Relaxed point defects in BrPS2Zn4 (I-42m)

Each is one defect in a periodic cell, named by the atoms that it adds and removes. Nearby atoms may have rearranged, and its site needn't be the most stable one. Unless it was free, the lattice is the bulk crystal's, which may come from another functional.

One interstitial P atom (Br6P7S12Zn24, charge -1), relaxed in r2SCAN:
49
Lattice="2.7592 -8.2777 -5.58 2.7592 8.2777 -5.58 8.2777 -2.7592 5.58" pbc="T T T"
S 5.653 -2.603 -8.399
Zn 6.871 -1.103 -7.114
Zn 4.383 1.205 -7.144
Zn 4.538 -4.17 -6.929
Br 2.939 2.882 -5.906
Br 2.833 -8.242 -5.575
Br 8.286 -2.716 -5.551
P 5.574 0.009 -5.625
P 5.684 -5.48 -5.522
Br 2.814 -2.757 -5.528
P 10.968 -0.009 -5.422
Zn 4.318 4.404 -4.172
Zn 4.4 -6.659 -4.101
Zn 12.266 -4.315 -4.147
Zn 4.412 -1.235 -4.11
Zn 6.738 1.265 -4.145
Zn 6.879 -4.32 -4.006
Zn 9.752 -1.19 -3.948
S 2.807 -0.04 -2.879
S 5.382 2.744 -2.917
S 5.645 -8.202 -2.826
S 2.84 -5.495 -2.822
S 5.607 -2.762 -2.786
S 11.07 -2.764 -2.797
S 8.213 0.07 -2.757
S 8.047 5.385 -2.829
S 8.411 -5.503 -2.722
Zn 1.56 -1.534 -1.594
Zn 3.896 1.529 -1.562
Zn 6.863 3.895 -1.592
Zn 7.217 -7.09 -1.493
Zn 4.034 -3.947 -1.5
Zn 9.473 1.64 -1.53
Zn 9.556 -3.941 -1.436
Zn 7.076 -1.499 -1.426
Zn 9.16 -9.808 -1.189
Br 5.453 0.051 -0.206
P 2.787 -2.69 -0.082
P 8.22 2.889 -0.12
Br 5.573 -5.475 -0.018
P 8.378 -2.677 0.011
Zn 9.741 -1.41 1.348
Zn 4.015 -1.476 1.393
Zn 9.531 -7.053 1.509
Zn 7.086 -3.795 1.521
Zn 7.237 1.677 1.521
P 9.022 0.48 2.442
S 7.22 -0.615 2.547
S 8.268 -5.457 2.724

One interstitial P atom (Br6P7S12Zn24, charge -3), loosely relaxed in r2SCAN:
49
Lattice="2.7592 -8.2777 -5.58 2.7592 8.2777 -5.58 8.2777 -2.7592 5.58" pbc="T T T"
S 5.679 -2.495 -8.283
Zn 4.473 -4.631 -7.671
Zn 4.444 1.122 -7.191
Zn 6.773 -1.01 -7.005
P 5.507 -5.464 -5.775
Br 13.751 -2.766 -5.58
Br 8.224 2.785 -5.553
P 5.508 5.458 -5.62
Br 8.259 -2.67 -5.503
P 5.521 0.107 -5.49
P 10.901 0.047 -5.395
Zn 4.452 -6.768 -4.283
Zn 6.675 -4.297 -4.216
Zn 4.242 -1.255 -4.178
P 2.323 3.052 -4.234
Zn 4.235 4.212 -4.217
Zn 12.292 -4.386 -3.985
Zn 6.723 1.272 -3.969
Zn 9.717 -6.739 -3.93
Zn 9.814 -1.04 -3.718
S 2.984 -5.602 -2.99
S 5.458 -2.791 -2.871
S 5.584 -8.224 -2.818
S 8.128 -5.484 -2.758
S 11.017 -2.85 -2.755
S 2.771 -0.145 -2.767
S 5.564 2.825 -2.744
S 8.129 5.511 -2.738
S 8.114 0.075 -2.583
Zn 3.911 1.572 -1.688
Zn 3.928 -4.029 -1.573
Br 11.305 0.293 -1.645
Zn 9.449 -4.014 -1.452
Zn 1.507 -1.614 -1.507
Zn 6.913 -1.556 -1.538
Zn 7.04 -7.043 -1.408
Zn 7.005 3.972 -1.411
Zn 9.201 -9.499 -1.337
Zn 9.307 1.043 -0.42
Br 11.018 -5.527 -0.06
P 8.187 -2.723 -0.088
Br 5.417 -0.01 -0.011
P 8.121 2.839 0.169
Zn 9.583 -1.673 1.358
Zn 7.021 -3.761 1.512
Zn 3.904 -1.575 1.46
Zn 9.427 -6.924 1.561
S 8.229 -5.223 2.676
S 7.859 -0.164 2.877

One interstitial P atom (Br6P7S12Zn24, charge +2, atomic moments summing to 0.6 μB), loosely relaxed in r2SCAN:
49
Lattice="2.7592 -8.2777 -5.58 2.7592 8.2777 -5.58 8.2777 -2.7592 5.58" pbc="T T T"
P 7.437 -0.57 -9.13
S 5.189 -2.935 -8.353
S 5.488 2.74 -8.345
Zn 6.336 -1.444 -7.069
Zn 4.226 1.191 -7.054
Zn 4.093 -4.466 -7.009
Br 8.216 -2.743 -5.69
P 5.474 -5.556 -5.564
P 5.484 0.015 -5.595
Br 2.787 2.808 -5.591
P 5.177 6.128 -5.011
Zn 3.973 -6.72 -4.347
Zn 6.755 -4.26 -4.193
Zn 9.759 -1.14 -4.173
Zn 12.088 -4.318 -4.12
Zn 4.212 -1.186 -4.137
Zn 6.689 1.175 -4.072
Zn 4.145 4.316 -3.981
S 8.337 -5.373 -2.869
S 5.555 -2.672 -2.855
S 11.028 -2.665 -2.881
S 5.44 2.758 -2.857
S 2.714 0.004 -2.791
S 8.274 0.033 -2.817
S 8.437 5.286 -2.795
S 11.145 2.704 -2.702
S 6.408 -8.488 -2.569
Zn 4.374 -4.3 -1.924
Zn 9.313 -9.45 -1.588
Zn 9.558 -3.867 -1.568
Zn 7.131 -1.517 -1.492
Zn 3.897 1.566 -1.541
Zn 9.483 1.557 -1.485
Zn 6.979 3.909 -1.539
Zn 1.491 -1.435 -1.442
Zn 7.325 -6.672 -1.308
Br 10.74 5.542 -0.193
Br 5.554 0.007 -0.122
P 8.2 2.737 -0.052
P 8.313 -8.193 0.027
Br 11.011 -5.508 0.011
Br 5.451 -5.427 -0.027
P 8.326 -2.767 -0.034
Zn 4.541 -1.751 1.322
Zn 9.546 -7.033 1.51
Zn 7.31 -4.031 1.534
Zn 9.474 -1.518 1.462
Zn 7.051 1.541 1.471
S 8.158 -0.056 2.737

One interstitial P atom (Br6P7S12Zn24, charge -2, atomic moments summing to 0.6 μB), loosely relaxed in r2SCAN:
49
Lattice="2.7592 -8.2777 -5.58 2.7592 8.2777 -5.58 8.2777 -2.7592 5.58" pbc="T T T"
S 5.584 -2.531 -8.243
Zn 4.486 -4.614 -7.547
Zn 4.479 1.101 -7.227
Zn 6.8 -1.08 -6.96
P 5.544 -5.51 -5.732
Br 13.755 -2.778 -5.57
Br 8.235 2.796 -5.556
P 5.5 5.49 -5.623
Br 8.284 -2.712 -5.514
P 5.53 0.092 -5.503
P 10.918 0.041 -5.415
P 2.285 3.108 -4.271
Zn 4.468 -6.804 -4.244
Zn 6.673 -4.285 -4.19
Zn 4.218 -1.234 -4.19
Zn 4.193 4.352 -4.159
Zn 12.26 -4.357 -4.02
Zn 6.73 1.299 -4.01
Zn 9.664 -6.693 -3.939
Zn 9.825 -1.079 -3.772
S 2.986 -5.606 -2.998
S 5.42 -2.786 -2.872
S 5.575 -8.286 -2.803
S 11.02 -2.848 -2.768
S 2.746 -0.058 -2.812
S 5.551 2.857 -2.791
S 8.117 -5.466 -2.723
S 8.19 5.511 -2.733
S 8.114 0.036 -2.629
Zn 3.962 1.576 -1.669
Zn 3.905 -4.04 -1.556
Zn 6.889 -1.583 -1.552
Br 11.351 0.292 -1.598
Zn 1.533 -1.58 -1.547
Zn 7.019 -7.059 -1.407
Zn 9.475 -4.003 -1.426
Zn 7.055 3.937 -1.443
Zn 9.26 -9.523 -1.312
Zn 9.216 0.942 -0.608
Br 11.026 -5.53 -0.063
P 8.196 -2.691 -0.085
Br 5.432 -0.001 -0.003
P 8.153 2.776 0.146
Zn 7.044 -3.797 1.49
Zn 3.946 -1.601 1.469
Zn 9.379 -1.577 1.5
Zn 9.441 -6.941 1.551
S 8.252 -5.246 2.671
S 7.908 -0.075 2.911

One interstitial Zn atom (Br6P6S12Zn25, charge +2), relaxed in r2SCAN:
49
Lattice="2.7592 -8.2777 -5.58 2.7592 8.2777 -5.58 8.2777 -2.7592 5.58" pbc="T T T"
S 5.464 -2.781 -8.385
Zn 4.409 1.13 -7.194
Zn 6.855 -1.134 -6.968
Zn 4.258 -4.253 -6.878
Br 2.762 -8.256 -5.577
Br 8.301 -2.789 -5.588
P 5.481 -0.018 -5.575
Br 8.265 2.749 -5.566
P 5.527 5.526 -5.552
P 5.54 -5.514 -5.54
Br 2.793 2.713 -5.547
Zn 12.215 -4.095 -4.138
Zn 4.288 -1.222 -4.067
Zn 9.806 -1.165 -4.114
Zn 6.722 1.216 -4.132
Zn 4.321 -6.696 -4.046
Zn 6.683 -4.267 -4.041
Zn 4.445 4.298 -4.018
S 5.527 -8.274 -2.79
S 2.776 -5.497 -2.767
S 5.5 -2.73 -2.762
S 10.993 -2.708 -2.79
S 8.241 0.003 -2.805
S 11.036 2.762 -2.778
S 8.235 -5.459 -2.745
S 2.765 -0.025 -2.729
S 5.541 2.717 -2.742
Zn 9.404 1.608 -1.636
Zn 7.05 -7.048 -1.484
Zn 3.988 -3.961 -1.45
Zn 9.489 -3.942 -1.458
Zn 1.54 -1.572 -1.457
Zn 7.053 -1.538 -1.484
Zn 3.949 1.547 -1.463
Zn 7.026 4.031 -1.548
Zn 9.402 -9.564 -1.421
P 8.281 -8.233 0.002
Br 10.998 -5.487 0.035
P 8.256 -2.737 0.012
Br 5.501 0.004 0.022
P 8.244 2.782 0.022
Zn 9.6 1.432 1.349
Zn 9.5 -7.078 1.522
Zn 7.073 -4.012 1.461
Zn 3.977 -1.544 1.507
Zn 6.822 1.598 1.456
Zn 9.472 -1.688 1.583
S 5.541 -2.777 2.784
S 8.285 0.072 2.783

One interstitial Zn atom (Br6P6S12Zn25, charge +1, atomic moments summing to 0.6 μB), loosely relaxed in r2SCAN:
49
Lattice="2.7592 -8.2777 -5.58 2.7592 8.2777 -5.58 8.2777 -2.7592 5.58" pbc="T T T"
Br 5.51 0.009 -11.142
S 5.52 -2.689 -8.314
Zn 4.435 1.117 -7.202
Zn 4.256 -4.273 -6.958
Zn 6.848 -1.153 -6.998
Br 2.93 2.651 -5.858
P 5.539 -5.497 -5.568
Br 8.309 -2.792 -5.557
P 5.529 -0.013 -5.574
P 5.501 5.533 -5.568
P 10.984 0.037 -5.513
Zn 4.348 -6.716 -4.085
Zn 6.691 -4.266 -4.053
Zn 12.239 -4.175 -4.11
Zn 4.298 -1.199 -4.083
Zn 6.715 1.246 -4.12
Zn 4.338 4.325 -4.054
Zn 9.649 -6.72 -4.048
Zn 9.779 -1.181 -4.043
S 5.555 -8.257 -2.783
S 2.814 -5.512 -2.812
S 5.487 -2.731 -2.767
S 11.01 -2.749 -2.797
S 2.747 0.022 -2.778
S 8.217 0.026 -2.777
S 5.503 2.76 -2.779
S 8.253 5.481 -2.77
S 8.24 -5.452 -2.732
Zn 9.472 1.565 -1.582
Zn 7.064 -7.035 -1.458
Zn 3.96 -3.964 -1.469
Zn 1.545 -1.536 -1.485
Zn 7.032 -1.532 -1.479
Zn 3.944 1.566 -1.495
Zn 7.023 3.976 -1.5
Zn 9.331 -9.559 -1.381
Zn 9.488 -3.92 -1.44
Br 5.51 -5.492 0.02
Br 11.005 -5.492 0.031
P 8.266 -2.694 0.029
Br 5.488 0.014 0.026
P 8.264 2.731 0.045
Zn 9.687 1.285 1.336
Zn 9.504 -7.079 1.529
Zn 7.068 -3.96 1.486
Zn 3.958 -1.558 1.509
Zn 9.46 -1.528 1.561
S 8.275 -5.494 2.792
S 8.132 -0.002 2.913

Br in place of one S atom (Br7P6S11Zn24, charge +1), relaxed in r2SCAN:
48
Lattice="2.7592 -8.2777 -5.58 2.7592 8.2777 -5.58 8.2777 -2.7592 5.58" pbc="T T T"
S 5.509 -2.782 -8.375
Br 5.516 2.76 -8.364
S 8.27 -0.046 -8.346
Zn 4.287 -4.332 -7.098
Zn 6.697 -1.251 -7.075
Zn 4.077 1.026 -6.899
P 5.54 -5.483 -5.598
Br 2.763 -2.756 -5.577
Br 8.268 -2.763 -5.588
P 5.539 -0.017 -5.565
P 11.027 -0.028 -5.596
P 5.494 5.536 -5.558
Zn 4.483 -6.941 -4.264
Zn 6.765 -4.318 -4.086
Zn 12.238 -4.337 -4.073
Zn 4.318 -1.21 -4.07
Zn 9.791 -1.21 -4.106
Zn 6.714 1.223 -4.08
Zn 4.314 4.287 -4.075
S 8.269 -5.546 -2.783
S 10.983 -2.781 -2.817
S 5.576 -2.739 -2.801
S 2.781 0.014 -2.793
S 8.288 0.027 -2.806
S 5.529 2.764 -2.79
S 8.272 5.526 -2.769
Zn 9.505 -9.48 -1.51
Zn 7.066 -7.096 -1.513
Zn 9.45 -3.988 -1.503
Zn 1.585 -1.522 -1.504
Zn 7.112 -1.509 -1.492
Zn 3.993 1.558 -1.492
Zn 9.469 1.563 -1.497
Zn 7.067 3.973 -1.478
Zn 4.203 -3.785 -1.31
Br 5.536 -5.528 -0.002
P 8.281 -2.758 -0.003
Br 5.514 -0.012 -0.004
Br 11.024 0.001 -0.006
P 8.271 2.757 0.006
Br 11.029 5.498 0.008
Zn 9.3 -6.842 1.326
Zn 7.048 -3.921 1.502
Zn 3.981 -1.562 1.51
Zn 9.483 -1.561 1.499
Zn 7.054 1.538 1.48
S 8.258 -5.457 2.816
S 8.27 -0.006 2.773

Br in place of one P atom (Br7P5S12Zn24, charge +2), relaxed in r2SCAN:
48
Lattice="2.7592 -8.2777 -5.58 2.7592 8.2777 -5.58 8.2777 -2.7592 5.58" pbc="T T T"
S 5.484 -2.773 -8.384
Zn 6.953 -1.428 -7.304
Zn 4.1 1.411 -7.3
Zn 4.303 -4.363 -7.094
P 5.515 -5.517 -5.579
Br 2.808 -2.726 -5.584
Br 8.233 -2.734 -5.582
Br 5.514 -0.007 -5.589
Br 2.791 2.714 -5.601
Br 8.237 2.71 -5.56
Br 2.758 8.267 -5.572
Zn 4.287 -6.744 -4.129
Zn 6.721 -4.352 -4.072
Zn 12.25 -4.305 -4.148
Zn 9.84 -1.197 -4.121
Zn 4.301 4.323 -4.127
Zn 4.083 -1.422 -3.873
Zn 6.924 1.404 -3.877
S 5.538 -8.238 -2.8
S 2.796 -5.495 -2.786
S 8.285 -5.518 -2.788
S 5.544 -2.764 -2.778
S 11.013 -2.793 -2.812
S 2.747 0.034 -2.775
S 8.289 -0.034 -2.776
S 5.483 2.778 -2.79
S 11.034 2.753 -2.791
S 8.276 5.521 -2.78
Zn 9.497 -9.498 -1.489
Zn 7.107 -7.06 -1.481
Zn 9.45 -3.969 -1.487
Zn 1.515 -1.546 -1.483
Zn 9.495 1.571 -1.486
Zn 7.085 3.985 -1.488
Zn 3.982 -3.956 -1.45
Zn 7.045 -1.527 -1.436
Zn 3.985 1.539 -1.448
P 8.311 -8.267 0.002
P 8.259 -2.771 0.007
P 2.762 -2.726 0.002
Br 5.514 0.004 -0.005
P 8.254 2.744 -0.003
Zn 9.494 -7.039 1.484
Zn 7.067 -3.961 1.521
Zn 9.449 -1.556 1.49
Zn 4.012 -1.54 1.482
Zn 7.06 1.533 1.494
S 8.269 -0.01 2.781

Br in place of one P atom (Br7P5S12Zn24, charge +1, atomic moments summing to 0.6 μB), relaxed in r2SCAN:
48
Lattice="2.7592 -8.2777 -5.58 2.7592 8.2777 -5.58 8.2777 -2.7592 5.58" pbc="T T T"
S 5.438 -2.819 -8.457
Zn 6.442 -0.931 -7.678
Zn 4.575 0.912 -7.675
Zn 4.285 -4.337 -7.099
P 5.552 -5.457 -5.612
Br 2.824 -2.704 -5.55
Br 8.202 -2.662 -5.636
Br 13.78 -2.743 -5.567
Br 2.829 2.651 -5.617
Br 8.239 2.694 -5.515
P 5.509 5.533 -5.549
Br 5.533 -0.005 -5.254
Zn 12.169 -4.372 -4.172
Zn 9.788 -1.246 -4.176
Zn 4.248 4.253 -4.169
Zn 4.368 -6.659 -4.132
Zn 6.813 -4.278 -4.148
Zn 4.098 -1.429 -3.755
Zn 6.962 1.413 -3.729
S 10.952 -2.835 -2.863
S 5.587 -8.197 -2.831
S 2.824 -5.45 -2.819
S 8.294 -5.509 -2.795
S 5.475 2.809 -2.76
S 11.035 2.754 -2.752
S 8.272 5.531 -2.753
S 5.561 -2.827 -2.729
S 8.336 -0.073 -2.726
S 2.707 0.032 -2.724
Zn 9.487 -9.467 -1.488
Zn 7.127 -7.042 -1.482
Zn 9.447 -3.974 -1.469
Zn 3.988 1.544 -1.456
Zn 3.98 -3.983 -1.4
Zn 7.065 -1.566 -1.42
Zn 1.494 -1.541 -1.425
Zn 9.571 1.482 -1.42
Zn 7.004 4.06 -1.432
P 8.221 2.712 -0.076
P 8.304 -8.253 0.02
Br 5.51 -0.019 -0.014
P 8.268 -2.792 0.051
Zn 9.482 -7.026 1.512
Zn 3.99 -1.562 1.511
Zn 9.492 -1.506 1.459
Zn 7.067 1.547 1.485
Zn 7.06 -3.968 1.564
S 8.26 0.001 2.778

Br in place of one Zn atom (Br7P6S12Zn23, charge +1), loosely relaxed in r2SCAN:
48
Lattice="2.7592 -8.2777 -5.58 2.7592 8.2777 -5.58 8.2777 -2.7592 5.58" pbc="T T T"
S 5.511 -2.769 -8.365
S 8.515 -0.202 -8.205
S 5.316 3.001 -8.201
Zn 4.223 -4.284 -7.161
Zn 6.745 -1.226 -7.064
Zn 4.265 1.227 -7.071
P 5.747 -5.308 -5.708
Br 2.78 -2.797 -5.597
Br 8.349 -2.742 -5.583
P 5.514 0.012 -5.615
P 11.09 -0.043 -5.556
P 5.471 5.548 -5.568
Br 4.621 -6.407 -4.13
Zn 12.228 -4.328 -4.127
Zn 4.303 -1.192 -4.122
Zn 9.846 -1.197 -4.059
Zn 6.727 1.208 -4.122
Zn 4.28 4.293 -4.097
Zn 6.887 -4.168 -4.033
S 8.291 -5.52 -2.761
S 11.046 -2.77 -2.807
S 5.521 -2.729 -2.805
S 2.717 -0.042 -2.8
S 8.267 0.009 -2.806
S 5.495 2.745 -2.799
S 10.957 2.773 -2.804
S 8.277 5.437 -2.787
Zn 3.987 1.439 -1.588
Zn 9.481 -9.591 -1.473
Zn 3.995 -3.884 -1.457
Zn 9.521 -3.948 -1.485
Zn 1.454 -1.562 -1.484
Zn 7.076 -1.526 -1.496
Zn 9.458 1.541 -1.491
Zn 7.08 3.901 -1.489
Zn 7.137 -7.063 -1.435
Br 5.508 -5.536 -0.053
Br 10.902 5.375 -0.13
P 8.268 -2.761 -0.014
Br 5.461 -0.014 -0.018
Br 11.002 -0.009 0.018
P 8.231 2.685 0.035
Zn 9.396 -7.002 1.5
Zn 7.043 -3.979 1.453
Zn 4.009 -1.658 1.505
Zn 9.473 -1.556 1.477
Zn 7.021 1.489 1.515
S 8.246 -0.052 2.807

Br in place of one Zn atom (Br7P6S12Zn23, charge -1), relaxed in r2SCAN:
48
Lattice="2.7592 -8.2777 -5.58 2.7592 8.2777 -5.58 8.2777 -2.7592 5.58" pbc="T T T"
S 5.573 -2.609 -8.488
S 5.16 2.883 -7.952
Zn 4.412 -4.176 -7.289
Zn 6.789 -1.099 -7.117
Zn 4.21 1.122 -6.936
P 5.88 -5.232 -5.892
Br 2.791 -2.806 -5.613
Br 8.381 -2.689 -5.55
P 5.527 -0.066 -5.528
Br 8.288 2.724 -5.548
Br 4.259 -5.785 -4.457
Zn 12.233 -4.239 -4.165
Zn 6.913 -4.251 -4.084
Zn 4.332 -1.329 -4.082
Zn 6.747 1.195 -4.089
Zn 4.335 4.331 -4.126
Zn 9.886 -1.194 -4.042
S 8.29 -5.572 -2.75
S 5.55 -2.842 -2.765
S 11.005 -2.8 -2.75
S 2.762 -0.091 -2.802
S 8.29 -0.015 -2.766
S 5.535 2.761 -2.817
S 10.971 2.794 -2.76
S 5.598 -8.295 -2.749
S 8.3 5.516 -2.744
Zn 4.027 1.401 -1.579
Zn 7.076 -7.177 -1.462
Zn 7.081 -1.577 -1.484
Zn 9.463 1.555 -1.466
Zn 7.072 3.96 -1.484
Zn 9.54 -9.536 -1.383
Zn 3.961 -4.01 -1.418
Zn 9.494 -4.032 -1.44
Zn 1.518 -1.597 -1.44
Br 10.982 5.392 -0.115
P 8.278 -2.784 0.022
P 2.83 -2.707 0.043
Br 5.537 -0.035 -0.015
P 8.232 2.734 0.029
P 8.347 -8.257 0.066
Br 10.949 0.015 0.147
Zn 7.037 -3.958 1.516
Zn 9.486 -1.576 1.519
Zn 7.07 1.502 1.53
Zn 3.945 -1.558 1.631
Zn 9.435 -7.088 1.65
S 8.306 -0.021 2.843

S in place of one Zn atom (Br6P6S13Zn23, charge +2), loosely relaxed in r2SCAN:
48
Lattice="2.7592 -8.2777 -5.58 2.7592 8.2777 -5.58 8.2777 -2.7592 5.58" pbc="T T T"
S 5.505 -2.826 -8.317
Zn 6.674 -1.242 -7.06
Zn 4.252 1.108 -7.058
Zn 4.221 -4.311 -7.001
P 11.025 -0.106 -5.665
Br 2.805 2.735 -5.651
Br 8.237 -2.781 -5.596
Br 2.801 -2.732 -5.565
P 5.568 0.048 -5.575
P 5.436 5.469 -5.605
P 5.543 -5.484 -5.366
S 4.251 -6.669 -4.154
Zn 12.234 -4.378 -4.123
Zn 9.793 -1.202 -4.108
Zn 4.335 -1.124 -4.062
Zn 4.295 4.24 -4.062
Zn 6.711 1.24 -4.018
Zn 6.839 -4.189 -3.92
S 3.059 -5.497 -2.884
S 11.062 -2.753 -2.86
S 8.168 5.495 -2.858
S 5.538 -8.083 -2.81
S 5.577 -2.65 -2.758
S 8.294 0.019 -2.805
S 8.355 -5.473 -2.749
S 2.755 0.005 -2.748
S 5.436 2.727 -2.693
Zn 9.467 -9.59 -1.585
Zn 1.507 -1.602 -1.557
Zn 9.532 -3.875 -1.481
Zn 7.151 -1.485 -1.453
Zn 9.512 1.538 -1.504
Zn 7.065 3.944 -1.481
Zn 7.136 -6.954 -1.441
Zn 4.161 -3.849 -1.386
Zn 3.945 1.449 -1.386
Br 10.802 5.246 -0.326
Br 5.539 -5.516 0.017
P 8.304 -2.732 0.038
P 8.249 2.686 -0.01
Br 5.492 -0.008 0.051
Zn 9.373 -6.956 1.25
Zn 3.934 -1.565 1.386
Zn 7.048 -3.963 1.478
Zn 9.53 -1.523 1.502
Zn 7.088 1.512 1.522
S 8.279 -5.582 2.71
S 8.3 -0.022 2.832

S in place of one Zn atom (Br6P6S13Zn23, charge +1, atomic moments summing to 0.7 μB), relaxed in r2SCAN:
48
Lattice="2.7592 -8.2777 -5.58 2.7592 8.2777 -5.58 8.2777 -2.7592 5.58" pbc="T T T"
S 5.526 -2.774 -8.351
S 8.416 -0.113 -8.296
Zn 4.212 -4.238 -7.113
Zn 6.776 -1.205 -7.076
Zn 4.289 1.158 -7.097
Br 8.279 -2.799 -5.551
Br 2.779 -2.688 -5.597
P 5.568 0.045 -5.607
Br 2.802 2.731 -5.643
P 5.487 5.461 -5.593
P 5.448 -5.338 -5.442
S 4.125 -6.436 -4.231
Zn 12.237 -4.37 -4.12
Zn 9.822 -1.189 -4.101
Zn 4.329 -1.106 -4.084
Zn 4.301 4.262 -4.069
Zn 6.825 -4.2 -3.953
Zn 6.687 1.257 -4.045
S 2.933 -5.31 -2.889
S 8.302 -5.508 -2.75
S 11.064 -2.753 -2.847
S 5.572 -2.64 -2.774
S 8.28 0.032 -2.815
S 8.249 5.422 -2.826
S 2.746 0.007 -2.745
S 5.414 2.729 -2.681
Zn 9.486 -9.626 -1.525
Zn 7.123 -7.113 -1.483
Zn 9.511 -3.9 -1.499
Zn 1.532 -1.621 -1.531
Zn 9.51 1.536 -1.503
Zn 7.077 3.905 -1.473
Zn 4.164 -3.856 -1.4
Zn 7.114 -1.457 -1.449
Zn 3.865 1.495 -1.356
Br 10.858 5.218 -0.269
P 8.34 -8.36 -0.029
Br 5.552 -5.547 -0.014
P 8.286 -2.731 0.014
Br 5.442 0 0.036
P 8.255 2.666 0.012
Zn 9.469 -6.998 1.353
Zn 7.084 -4.001 1.471
Zn 3.94 -1.651 1.501
Zn 9.511 -1.538 1.5
Zn 7.033 1.503 1.507
S 8.292 -5.586 2.728
S 8.27 -0.031 2.812

P in place of one Br atom (Br5P7S12Zn24, charge -2), relaxed in r2SCAN:
48
Lattice="2.7592 -8.2777 -5.58 2.7592 8.2777 -5.58 8.2777 -2.7592 5.58" pbc="T T T"
S 5.515 -2.76 -8.404
Zn 6.73 -1.193 -7.15
Zn 4.365 -4.328 -7.11
Zn 4.311 1.209 -7.142
Br 8.271 -2.757 -5.593
P 5.519 -0.002 -5.627
P 5.518 -5.512 -5.549
Zn 4.102 -6.926 -4.384
Zn 12.437 -4.123 -4.356
Zn 6.744 -4.305 -4.09
Zn 4.291 -1.184 -4.114
Zn 9.854 -1.195 -4.094
Zn 6.724 1.211 -4.128
Zn 4.33 4.337 -4.099
S 5.516 -8.258 -2.844
S 2.77 -5.52 -2.834
S 8.282 -5.508 -2.768
S 11.017 -2.768 -2.813
S 5.528 -2.737 -2.804
S 2.776 -0.01 -2.773
S 8.262 -0.001 -2.798
S 5.518 2.746 -2.806
S 11.038 2.746 -2.762
S 8.266 5.529 -2.753
Zn 7.055 -7.112 -1.53
Zn 3.933 -3.971 -1.548
Zn 9.498 -3.935 -1.476
Zn 7.073 -1.547 -1.468
Zn 3.936 1.57 -1.496
Zn 9.457 1.58 -1.492
Zn 7.099 3.933 -1.505
Zn 9.676 -9.677 -1.222
Zn 1.363 -1.362 -1.228
P 8.28 -8.273 -0.03
Br 5.519 -5.514 0
Br 11.039 -5.513 -0.008
P 2.769 -2.76 -0.043
P 8.275 -2.755 0.044
Br 5.523 -0.012 0.002
Br 11.037 -0.014 -0.011
P 8.267 2.757 0.039
P 11.023 5.505 -0.017
Zn 9.444 -7.084 1.513
Zn 3.946 -1.599 1.516
Zn 7.093 1.533 1.528
Zn 7.067 -3.961 1.567
Zn 9.488 -1.54 1.554
S 8.267 0.005 2.825

P in place of one Br atom (Br5P7S12Zn24, charge -1, atomic moments summing to 0.6 μB), relaxed in r2SCAN:
48
Lattice="2.7592 -8.2777 -5.58 2.7592 8.2777 -5.58 8.2777 -2.7592 5.58" pbc="T T T"
P 5.516 0.002 -11.092
S 5.501 -2.764 -8.389
Zn 4.354 -4.332 -7.095
Zn 6.723 -1.216 -7.117
Zn 4.296 1.206 -7.13
Br 2.764 -2.761 -5.569
Br 8.278 -2.767 -5.574
P 5.512 0.005 -5.618
P 5.522 -5.508 -5.539
Zn 4.148 -6.891 -4.309
Zn 12.41 -4.152 -4.311
Zn 6.737 -4.314 -4.058
Zn 4.296 -1.191 -4.112
Zn 9.844 -1.223 -4.075
Zn 6.722 1.217 -4.125
Zn 4.299 4.333 -4.087
S 5.528 -8.267 -2.799
S 2.769 -5.502 -2.798
S 8.295 -5.522 -2.756
S 11.022 -2.788 -2.807
S 5.51 -2.733 -2.785
S 2.769 0.003 -2.782
S 8.274 0.01 -2.807
S 11.027 2.748 -2.794
S 5.515 2.764 -2.811
S 8.266 5.515 -2.795
Zn 7.117 -7.143 -1.528
Zn 9.509 -3.956 -1.465
Zn 3.897 -3.912 -1.536
Zn 7.072 -1.536 -1.479
Zn 3.941 1.58 -1.491
Zn 9.458 1.575 -1.49
Zn 7.096 3.936 -1.502
Zn 9.707 -9.713 -1.363
Zn 1.324 -1.325 -1.367
P 8.346 -8.348 -0.005
Br 5.515 -5.518 -0.039
P 8.275 -2.752 0.018
P 2.689 -2.683 -0.017
Br 5.52 -0.008 -0.003
Br 11.037 -0.003 -0.011
P 8.268 2.754 0.036
Zn 9.483 -7.081 1.508
Zn 7.059 -3.977 1.503
Zn 3.953 -1.554 1.508
Zn 9.495 -1.545 1.511
Zn 7.08 1.533 1.518
S 8.28 -0.007 2.804

P in place of one Zn atom (Br6P7S12Zn23, charge +3), loosely relaxed in r2SCAN:
48
Lattice="2.7592 -8.2777 -5.58 2.7592 8.2777 -5.58 8.2777 -2.7592 5.58" pbc="T T T"
S 5.492 -2.88 -8.291
Zn 4.174 -4.345 -6.985
Zn 6.552 -1.353 -6.955
Zn 4.19 1.088 -7.005
P 10.942 -0.057 -5.674
Br 8.213 -2.809 -5.596
Br 2.782 -2.73 -5.58
Br 2.791 2.748 -5.62
Br 8.289 2.758 -5.564
P 5.451 5.423 -5.611
P 5.546 0.06 -5.544
Br 2.897 -8.142 -5.359
P 5.473 -5.581 -5.448
P 4.291 -6.717 -4.077
Zn 9.766 -1.211 -4.108
Zn 4.326 -1.147 -4.055
Zn 4.297 4.223 -4.052
Zn 12.239 -4.367 -3.974
Zn 6.759 -4.263 -3.969
Zn 6.733 1.234 -4.009
S 5.394 -8.052 -2.952
S 2.967 -5.609 -2.948
S 8.327 -5.493 -2.815
S 5.531 -2.713 -2.783
S 11.018 -2.744 -2.828
S 2.749 0.016 -2.763
S 8.293 0.014 -2.786
S 8.262 5.503 -2.81
S 5.469 2.735 -2.697
Zn 9.403 -9.395 -1.661
Zn 1.644 -1.653 -1.626
Zn 7.08 -6.92 -1.493
Zn 9.481 -3.915 -1.506
Zn 7.123 -1.528 -1.494
Zn 9.521 1.518 -1.488
Zn 7.058 3.968 -1.48
Zn 4.125 -3.944 -1.425
Zn 3.982 1.442 -1.424
P 8.286 -2.749 0.011
Br 5.55 0.026 0.026
P 8.369 2.819 -0.03
Zn 9.322 -6.889 1.208
Zn 4.16 -1.714 1.231
Zn 7.09 -3.963 1.492
Zn 9.518 -1.536 1.463
Zn 7.157 1.609 1.468
S 8.289 -5.543 2.761
S 8.293 -0.002 2.769
